Relaxed point defects in Sc5GeSe5 (C2/m)

Each is one defect in a periodic cell, named by the atoms that it adds and removes. Nearby atoms may have rearranged, and its site needn't be the most stable one. Unless it was free, the lattice is the bulk crystal's, which may come from another functional.

One Se vacancy (Ge6Sc30Se29), relaxed in r2SCAN:
65
Lattice="12.2145 0 -0.0111 8.5337 8.1738 -7.3092 -8.5337 8.1738 7.3092" pbc="T T T"
Sc 12.291 8.157 -6.078
Se 18.286 8.212 -6.122
Se 15.904 5.461 -4.873
Se 9.792 8.215 -4.865
Sc 15.809 8.174 -4.913
Se 7.32 5.512 -3.657
Se 13.428 8.202 -3.663
Se 10.952 5.461 -2.452
Sc 4.928 5.463 -2.417
Se 4.849 8.215 -2.45
Sc 11.046 8.174 -2.412
Se 10.833 10.898 -2.444
Se 4.849 13.582 -2.45
Sc 11.046 13.623 -2.412
Sc 4.659 10.898 -2.266
Se 8.539 2.725 -1.357
Sc 2.378 2.725 -1.283
Sc 8.462 5.476 -1.266
Se 2.476 5.45 -1.204
Sc 2.35 8.157 -1.237
Se 8.569 8.212 -1.204
Sc 2.35 13.639 -1.237
Se 8.569 13.585 -1.204
Se 2.365 10.898 -1.149
Sc 8.56 10.898 -0.956
Sc 6.132 2.725 -0.062
Ge 0.011 2.725 0.023
Sc 12.221 5.442 -0.02
Ge 6.114 5.456 -0.012
Ge -0.007 8.167 0.006
Sc 6.1 8.181 0.003
Ge 6.097 10.898 -0.028
Ge -0.007 13.629 0.006
Sc 6.1 13.616 0.003
Sc -0.025 10.898 0.056
Sc 9.762 2.725 0.94
Se 3.742 2.725 1.143
Se 9.752 5.411 1.188
Sc 3.757 5.466 1.231
Sc 9.859 8.147 1.25
Se 3.631 8.173 1.198
Se 3.631 13.624 1.198
Sc 9.859 13.65 1.25
Sc 3.729 10.898 1.278
Se 9.782 10.898 1.341
Sc 1.448 2.725 2.26
Se 7.488 2.725 2.428
Se 1.258 5.408 2.444
Sc 7.275 5.449 2.396
Sc 1.179 8.16 2.411
Se 7.37 8.162 2.436
Sc 7.252 10.898 2.439
Sc 1.179 13.637 2.411
Se 1.247 10.898 2.451
Se 4.894 5.421 3.646
Se 4.894 10.898 3.646
Se -1.213 8.111 3.652
Sc -3.606 8.16 4.892
Se 2.418 8.162 4.857
Se -3.673 10.898 4.852
Sc 2.536 10.898 4.853
Sc -0.071 8.147 6.043
Se -6.058 8.173 6.105
Ge -2.42 8.167 7.297
Sc 3.688 8.181 7.29
